Relaxed structures: HfCrAl4

The amount of Sc in HfCrAl4 was varied, by putting it in place of one Hf atom in cells of 48 and 24 atoms. In each cell the atoms and the lattice relaxed.

HfCrAl4 (Pmma), spin-polarized, relaxed in PBEsol:
{"group": "Pmma", "cell": {"a": 7.599, "b": 3.916, "c": 6.555}, "sites": [["Al", "2a", 0, 0, 0], ["Al", "2f", 0.25, 0.5, 0.0453], ["Al", "4j", 0.0611, 0.5, 0.6831], ["Cr", "2e", 0.25, 0, 0.7855], ["Hf", "2e", 0.25, 0, 0.3778]]}

HfCrAl4 (Pmma), spin-polarized, relaxed in HISS (doubtful):
{"group": "Pmma", "cell": {"a": 7.571, "b": 4.035, "c": 6.736}, "sites": [["Al", "2a", 0, 0, 0], ["Al", "2f", 0.25, 0.5, 0.0394], ["Al", "4j", 0.0457, 0.5, 0.6848], ["Cr", "2e", 0.25, 0, 0.7697], ["Hf", "2e", 0.25, 0, 0.3436]]}

HfCrAl4 (Pmma), spin-polarized, relaxed in HSE06 (doubtful):
{"group": "Pmma", "cell": {"a": 7.657, "b": 3.984, "c": 6.663}, "sites": [["Al", "2a", 0, 0, 0], ["Al", "2f", 0.25, 0.5, 0.0444], ["Al", "4j", 0.0559, 0.5, 0.6833], ["Cr", "2e", 0.25, 0, 0.7827], ["Hf", "2e", 0.25, 0, 0.3672]]}

Sc substituting for Hf in HfCrAl4 (Pmma), 12.5% Sc, spin-polarized, relaxed in PBEsol:
{"group": "Fmm2", "cell": {"a": 15.217, "b": 15.683, "c": 13.127}, "sites": [["Al", "8c", 0, 0.1251, 0.6479], ["Al", "8c", 0, 0.1254, 0.1475], ["Al", "8d", 0.1249, 0, 0.6255], ["Al", "8d", 0.1256, 0, 0.1248], ["Al", "16e", 0.0943, 0.1248, 0.9666], ["Al", "16e", 0.0949, 0.1252, 0.467], ["Al", "16e", 0.125, 0.2499, 0.1247], ["Al", "16e", 0.1558, 0.1252, 0.7836], ["Al", "16e", 0.1562, 0.1253, 0.2833], ["Al", "16e", 0.2498, 0.125, 0.6023], ["Cr", "4a", 0, 0, 0.0187], ["Cr", "4a", 0, 0, 0.5197], ["Cr", "8b", 0.25, 0.25, 0.2319], ["Cr", "8c", 0, 0.2499, 0.5174], ["Cr", "8d", 0.2495, 0, 0.7322], ["Hf", "4a", 0, 0, 0.8144], ["Hf", "8b", 0.25, 0.25, 0.436], ["Hf", "8c", 0, 0.25, 0.3138], ["Hf", "8d", 0.2483, 0, 0.4356], ["Sc", "4a", 0, 0, 0.3122]]}

Sc substituting for Hf in HfCrAl4 (Pmma), 12.5% Sc, spin-polarized, relaxed in r2SCAN (doubtful):
{"group": "Fmm2", "cell": {"a": 15.238, "b": 15.883, "c": 13.172}, "sites": [["Al", "8c", 0, 0.1248, 0.6468], ["Al", "8c", 0, 0.1253, 0.1469], ["Al", "8d", 0.124, 0, 0.6253], ["Al", "8d", 0.1253, 0, 0.1249], ["Al", "16e", 0.0945, 0.1248, 0.9667], ["Al", "16e", 0.0982, 0.1265, 0.4689], ["Al", "16e", 0.1249, 0.2498, 0.125], ["Al", "16e", 0.155, 0.1252, 0.783], ["Al", "16e", 0.1558, 0.1253, 0.2832], ["Al", "16e", 0.25, 0.1251, 0.6031], ["Cr", "4a", 0, 0, 0.0182], ["Cr", "4a", 0, 0, 0.5144], ["Cr", "8b", 0.25, 0.25, 0.2325], ["Cr", "8c", 0, 0.2494, 0.5164], ["Cr", "8d", 0.2495, 0, 0.7322], ["Hf", "4a", 0, 0, 0.8135], ["Hf", "8b", 0.25, 0.25, 0.4375], ["Hf", "8c", 0, 0.2499, 0.3117], ["Hf", "8d", 0.2495, 0, 0.9377], ["Sc", "4a", 0, 0, 0.3106]]}

Sc substituting for Hf in HfCrAl4 (Pmma), 25% Sc, spin-polarized, relaxed in PBEsol:
{"group": "Fmm2", "cell": {"a": 7.838, "b": 15.27, "c": 13.127}, "sites": [["Al", "8b", 0.25, 0.25, 0.398], ["Al", "8c", 0, 0.125, 0.3745], ["Al", "8c", 0, 0.1254, 0.8757], ["Al", "8d", 0.2493, 0, 0.3521], ["Al", "16e", 0.2482, 0.0949, 0.0328], ["Al", "16e", 0.2494, 0.1562, 0.2167], ["Cr", "4a", 0, 0, 0.4809], ["Cr", "4a", 0, 0, 0.9814], ["Cr", "8c", 0, 0.2498, 0.7683], ["Hf", "4a", 0, 0, 0.1859], ["Hf", "8c", 0, 0.2462, 0.5644], ["Sc", "4a", 0, 0, 0.6879]]}

Sc substituting for Hf in HfCrAl4 (Pmma), 25% Sc, spin-polarized, relaxed in r2SCAN (doubtful):
{"group": "Fmm2", "cell": {"a": 7.954, "b": 15.276, "c": 13.171}, "sites": [["Al", "8b", 0.25, 0.25, 0.397], ["Al", "8c", 0, 0.1242, 0.3743], ["Al", "8c", 0, 0.1252, 0.8756], ["Al", "8d", 0.2492, 0, 0.3532], ["Al", "16e", 0.2457, 0.0973, 0.0315], ["Al", "16e", 0.2493, 0.1559, 0.2169], ["Cr", "4a", 0, 0, 0.4854], ["Cr", "4a", 0, 0, 0.9826], ["Cr", "8c", 0, 0.2497, 0.7681], ["Hf", "4a", 0, 0, 0.1876], ["Hf", "8c", 0, 0.2473, 0.5624], ["Sc", "4a", 0, 0, 0.6895]]}

Sc substituting for Hf in HfCrAl4 (Pmma), 25% Sc, spin-polarized, relaxed in HISS (doubtful):
{"group": "Fmm2", "cell": {"a": 8.067, "b": 15.298, "c": 13.41}, "sites": [["Al", "8b", 0.25, 0.25, 0.3953], ["Al", "8c", 0, 0.1244, 0.3749], ["Al", "8c", 0, 0.1256, 0.8764], ["Al", "8d", 0.2489, 0, 0.8552], ["Al", "16e", 0.2458, 0.1034, 0.0305], ["Al", "16e", 0.2495, 0.1504, 0.2165], ["Cr", "4a", 0, 0, 0.4912], ["Cr", "4a", 0, 0, 0.989], ["Cr", "8c", 0, 0.2499, 0.7625], ["Hf", "4a", 0, 0, 0.2037], ["Hf", "8c", 0, 0.2455, 0.5499], ["Sc", "4a", 0, 0, 0.6994]]}

Sc substituting for Hf in HfCrAl4 (Pmma), 25% Sc, spin-polarized, relaxed in HSE06 (doubtful):
{"group": "Fmm2", "cell": {"a": 8.0, "b": 15.4, "c": 13.302}, "sites": [["Al", "8b", 0.25, 0.25, 0.3972], ["Al", "8c", 0, 0.1242, 0.3742], ["Al", "8c", 0, 0.1251, 0.8755], ["Al", "8d", 0.25, 0, 0.853], ["Al", "16e", 0.2457, 0.1, 0.0314], ["Al", "16e", 0.249, 0.1537, 0.2165], ["Cr", "4a", 0, 0, 0.4869], ["Cr", "4a", 0, 0, 0.9839], ["Cr", "8c", 0, 0.2496, 0.767], ["Hf", "4a", 0, 0, 0.1941], ["Hf", "8c", 0, 0.2469, 0.5581], ["Sc", "4a", 0, 0, 0.6935]]}
